Relaxed structures: Fm-3m Ir(110) on Fm-3m Rh2P(110)

2 cells of Ir(110) on 1 of Rh2P(110), with [001] along [1-10]; the film is strained by +1.4% and +1.4% in the plane and −0.5% along its normal. The learned potential PET-MAD placed the film on the substrate, for up to three pairs of terminations. DFT then relaxed up to 6 Å on each side of the interface, with the rest of the substrate held and the rest of the film rigid, and the same atoms of each slab alone.

The interface (Ir18P6Rh12), relaxed in r2SCAN+rVV10:
36
Lattice="3.8877 0 0 0 5.498 0 0 0 35.84" pbc="T T F"
Rh 0 1.377 6.907
P 1.946 2.751 6.933
Rh 0 4.121 6.907
P 0 0.001 8.775
Rh 1.944 1.369 8.819
Rh 1.943 4.13 8.819
Rh 0 1.372 10.73
P 1.944 2.75 10.738
Rh 0.001 4.125 10.73
P 0 0 12.676
Rh 1.944 1.376 12.674
Rh 1.944 4.123 12.674
Rh 0 1.382 14.611
P 1.944 2.749 14.643
Rh 0 4.115 14.611
P 0 5.497 16.495
Rh 1.944 1.379 16.566
Rh 1.944 4.118 16.566
Ir 0 1.411 18.415
Ir 0 4.085 18.415
Ir 1.944 2.748 19.673
Ir 1.944 5.497 19.691
Ir 0 1.369 21.03
Ir 0 4.128 21.03
Ir 1.944 2.748 22.376
Ir 1.944 5.497 22.379
Ir 0 1.374 23.727
Ir 0 4.123 23.727
Ir 1.944 -0.001 25.041
Ir 1.944 2.748 25.041
Ir 0.002 1.373 26.41
Ir 0.002 4.122 26.41
Ir 1.948 2.748 27.811
Ir 1.948 5.497 27.811
Ir 0.004 1.375 28.979
Ir 0.004 4.124 28.979

The strained slab of Fm-3m Ir(110) alone (Ir18), relaxed in r2SCAN+rVV10:
18
Lattice="3.8877 0 0 0 5.498 0 0 0 24" pbc="T T F"
Ir 3.885 1.372 6.768
Ir 3.885 4.121 6.768
Ir 1.941 2.747 7.924
Ir 1.941 5.496 7.924
Ir 3.885 1.373 9.337
Ir 3.885 4.122 9.337
Ir 1.941 2.747 10.663
Ir 1.941 5.496 10.663
Ir 3.885 1.373 12.006
Ir 3.885 4.122 12.006
Ir 1.941 2.747 13.32
Ir 1.941 5.496 13.32
Ir 3.886 1.372 14.689
Ir 3.886 4.121 14.689
Ir 1.944 2.747 16.09
Ir 1.944 5.496 16.09
Ir 0.001 1.374 17.258
Ir 0.001 4.123 17.258
